Relaxed structures from a DFT study of one H2O molecule on free-standing monolayer h-BN with a six-atom hole (one ring) whose 6 rim atoms each carry one H

They can include metastable forms, forms that only their symmetry keeps from distorting, and reference structures, such as a clean host or a free molecule. Many lattices were held, and may come from another functional. Learned potentials proposed many of the starting structures, and made any amorphous part.

A sheet (33 B, 8 H, 33 N and 1 O atoms), relaxed in r2SCAN+rVV10:
75
Lattice="14.9898 0 0 -7.4949 12.9816 0 0 0 14" pbc="T T F"
H 1.505 0.902 5.338
H 7.47 11.238 5.417
H -5.809 12.009 5.424
N 3.753 0.733 5.641
B 2.527 1.471 5.579
B -4.994 10.088 5.648
B 7.486 10.061 5.618
N -4.947 11.511 5.583
B -3.737 12.264 5.64
N -3.746 9.37 5.748
N 8.737 9.367 5.659
N -2.493 11.541 5.745
N 6.247 0.723 5.831
B 5.003 1.447 5.769
N 2.505 2.886 5.767
N 5 2.887 5.819
B 3.752 3.61 5.823
N 7.495 7.209 5.825
N 9.993 7.21 5.832
B -3.747 7.93 5.816
B 6.245 7.927 5.833
B 8.744 7.926 5.776
N -1.25 9.377 5.836
N 6.249 9.37 5.79
B -2.498 10.097 5.774
B -1.246 12.262 5.816
B 7.495 1.444 5.902
N 7.495 2.886 5.91
B 1.25 3.61 5.88
B 6.248 3.607 5.874
B 8.743 3.607 5.941
N 6.247 5.048 5.884
N 8.744 5.049 5.91
N -1.251 5.053 5.943
N 1.252 5.055 5.877
N 3.749 5.05 5.87
N 11.24 5.051 5.949
B -2.498 5.771 5.923
B 0 5.771 5.904
B 2.498 5.772 5.869
B 4.997 5.77 5.877
B 7.495 5.767 5.875
B 9.993 5.769 5.9
N -2.499 7.212 5.869
N -0.001 7.214 5.885
N 2.497 7.213 5.875
N 4.996 7.21 5.873
B -1.249 7.934 5.864
B 1.248 7.934 5.88
B 3.745 7.933 5.874
N 1.247 9.376 5.888
N 3.744 9.371 5.888
B -0.001 10.097 5.865
B 2.497 10.097 5.912
B 4.993 10.095 5.897
N -0.001 11.54 5.872
B 1.248 12.26 5.927
N 8.741 0.723 5.952
N 11.239 0.727 6.047
B 9.987 1.445 6.002
N 0.008 2.939 6.01
N 9.99 2.887 5.991
N 12.485 2.885 6.043
B -1.245 3.609 6.005
B 11.238 3.61 5.999
N 2.493 11.539 5.951
N 4.952 11.506 6.026
B 3.746 12.256 6.015
H 13.498 0.861 6.08
B 12.466 1.457 6.061
H 0.016 1.934 6.09
H 5.826 12.005 6.096
H -6.101 12.246 7.501
O -6.897 12.763 7.699
H -6.959 12.792 8.662

A sheet (33 B, 8 H, 33 N and 1 O atoms), relaxed in r2SCAN+rVV10:
75
Lattice="14.9898 0 0 -7.4949 12.9816 0 0 0 14" pbc="T T F"
H 1.484 0.919 5.337
H 7.448 11.258 5.448
H -5.831 12.027 5.435
N 3.731 0.75 5.646
B 2.506 1.489 5.579
B 7.463 10.08 5.644
N -4.969 11.529 5.596
B -3.759 12.281 5.649
N 8.715 9.386 5.679
B -5.016 10.106 5.665
N 6.225 0.741 5.84
B 4.982 1.465 5.774
N 2.483 2.904 5.768
N 4.978 2.905 5.822
B 3.731 3.629 5.826
N 7.473 7.227 5.84
N 9.97 7.228 5.846
B -3.769 7.948 5.832
B 8.721 7.944 5.793
N -3.768 9.388 5.765
N 6.227 9.389 5.817
B -2.52 10.115 5.791
N -2.515 11.559 5.759
B -1.268 12.28 5.829
B 7.473 1.462 5.91
N 7.473 2.904 5.916
B 1.228 3.628 5.881
B 6.226 3.626 5.878
B 8.721 3.625 5.948
N 1.23 5.072 5.885
N 3.727 5.068 5.876
N 6.224 5.066 5.89
N 8.721 5.067 5.917
B -2.52 5.788 5.934
B -0.022 5.789 5.916
B 2.476 5.79 5.878
B 4.975 5.788 5.886
B 7.473 5.786 5.885
B 9.971 5.787 5.91
N -2.521 7.23 5.884
N -0.024 7.232 5.901
N 2.475 7.231 5.89
N 4.974 7.228 5.889
B 6.222 7.945 5.852
B -1.272 7.952 5.881
B 1.225 7.952 5.899
B 3.723 7.951 5.893
N -1.273 9.395 5.855
N 1.224 9.394 5.911
N 3.721 9.388 5.914
B -0.023 10.115 5.886
B 2.475 10.114 5.937
B 4.971 10.113 5.928
N -0.023 11.558 5.89
B 1.226 12.278 5.947
N 8.719 0.741 5.966
B 9.965 1.463 6.017
N 9.968 2.905 6.001
N -0.014 2.956 6.01
B -1.267 3.626 6.012
B 11.216 3.628 6.008
N -1.273 5.07 5.953
N 11.218 5.069 5.957
N 2.471 11.557 5.977
B 3.724 12.274 6.044
N 11.216 0.745 6.069
H 13.475 0.879 6.107
B 12.444 1.475 6.081
H -0.007 1.95 6.08
N 12.463 2.903 6.053
N 4.929 11.524 6.063
H 5.803 12.021 6.141
H -6.118 12.253 7.51
O -6.93 12.739 7.719
H -6.886 12.931 8.663

A sheet (33 B, 8 H, 33 N and 1 O atoms), relaxed in r2SCAN+rVV10:
75
Lattice="14.9898 0 0 -7.4949 12.9816 0 0 0 14" pbc="T T F"
H 13.458 0.83 5.282
H 0.006 1.92 5.463
H 1.513 0.825 5.608
B 12.46 1.427 5.559
N 0.007 2.916 5.622
N 12.487 2.858 5.638
B 2.538 1.427 5.729
N 2.515 2.856 5.733
B -1.251 3.588 5.658
B 1.262 3.587 5.705
N 11.246 0.7 5.755
B 9.996 1.418 5.817
N 9.997 2.86 5.816
B 3.762 3.583 5.822
B 11.243 3.583 5.772
N -1.246 5.026 5.771
N 1.261 5.026 5.794
N 11.248 5.022 5.847
B -2.493 5.745 5.841
B 0.007 5.744 5.811
N 3.758 0.7 5.86
N 6.256 0.695 5.896
N 8.75 0.696 5.869
B 5.011 1.418 5.873
B 7.504 1.416 5.885
N 5.007 2.86 5.86
N 7.503 2.859 5.89
B 6.256 3.581 5.894
B 8.75 3.581 5.878
N 3.758 5.023 5.866
N 6.254 5.022 5.928
N 8.751 5.021 5.922
B 2.508 5.746 5.856
B 5.006 5.744 5.925
B 10.001 5.742 5.92
N -2.49 7.184 5.907
N 0.008 7.184 5.872
N 2.507 7.185 5.903
B -1.241 7.905 5.903
B 1.257 7.906 5.897
B 3.755 7.908 5.95
N -1.24 9.346 5.927
N 1.257 9.347 5.911
B 0.008 10.069 5.909
B 2.506 10.071 5.921
N -2.483 11.511 5.937
N 0.008 11.511 5.895
N 2.5 11.512 5.881
B -1.239 12.232 5.905
B 1.256 12.233 5.875
B 3.752 12.234 5.879
B 7.503 5.741 5.959
N 5.004 7.183 5.973
N 7.503 7.182 6.018
N 10.002 7.181 5.982
B -3.738 7.904 5.966
B 6.253 7.902 6.028
B 8.753 7.899 6.035
N -3.735 9.342 6.001
N 3.754 9.347 5.965
B -2.488 10.068 5.958
B 5.001 10.076 6.03
N 4.954 11.495 6.022
B -3.735 12.231 5.956
N 6.257 9.345 6.082
N 8.749 9.342 6.095
B 7.504 10.04 6.122
B -4.983 10.068 6.066
N -4.936 11.487 6.077
H -5.807 11.99 6.129
H 5.817 12.011 6.114
H 7.503 11.232 6.176
H -0.223 1.61 7.536
O 14.504 0.707 7.768
H -0.339 0.625 8.718

A sheet (33 B, 8 H, 33 N and 1 O atoms), relaxed in r2SCAN+rVV10:
75
Lattice="14.9898 0 0 -7.4949 12.9816 0 0 0 14" pbc="T T F"
H -6.889 12.805 5.327
O -6.867 12.745 6.29
H -6.077 12.228 6.504
N 11.241 0.731 7.946
H 13.5 0.865 7.903
B 12.468 1.461 7.93
H 0.019 1.936 7.921
H 5.828 12.008 7.891
N 8.743 0.726 8.046
B 9.989 1.448 7.994
N 0.01 2.942 7.997
N 9.992 2.89 8.005
N 12.488 2.888 7.955
B -1.242 3.612 7.996
B 11.24 3.614 7.999
N 2.495 11.542 8.041
N 4.954 11.509 7.962
B 3.748 12.259 7.975
B 7.497 1.447 8.1
N 7.497 2.889 8.091
B 1.253 3.613 8.128
B 6.25 3.611 8.13
B 8.745 3.611 8.058
N -1.249 5.056 8.058
N 1.254 5.058 8.127
N 3.752 5.053 8.135
N 6.249 5.052 8.118
N 8.746 5.052 8.089
N 11.242 5.054 8.051
B -2.496 5.774 8.077
B 0.002 5.774 8.097
B 2.501 5.775 8.134
B 4.999 5.773 8.125
B 7.497 5.771 8.124
B 9.995 5.773 8.1
N -2.497 7.216 8.131
N 0.001 7.217 8.114
N 2.5 7.216 8.124
N 4.999 7.213 8.124
B -1.247 7.937 8.136
B 1.25 7.937 8.117
B 3.748 7.936 8.122
N 1.249 9.379 8.107
N 3.746 9.374 8.104
B 0.001 10.1 8.133
B 2.499 10.1 8.081
B 4.995 10.098 8.094
N 0.002 11.543 8.128
B 1.25 12.264 8.069
N 6.25 0.727 8.175
B 5.006 1.451 8.24
N 2.508 2.889 8.243
N 5.002 2.89 8.189
B 3.755 3.614 8.185
N 7.497 7.212 8.173
N 9.995 7.213 8.169
B -3.744 7.934 8.185
B 6.247 7.93 8.163
B 8.746 7.929 8.224
N -1.248 9.38 8.165
N 6.251 9.374 8.203
B -2.495 10.1 8.231
B -1.244 12.265 8.189
N -3.744 9.373 8.257
N 8.739 9.37 8.343
N -2.49 11.545 8.263
N 3.755 0.736 8.372
B 2.529 1.474 8.433
B -4.991 10.091 8.359
B 7.488 10.064 8.379
N -4.944 11.514 8.431
B -3.734 12.267 8.372
H 7.472 11.242 8.577
H -5.806 12.012 8.589
H 1.507 0.905 8.673
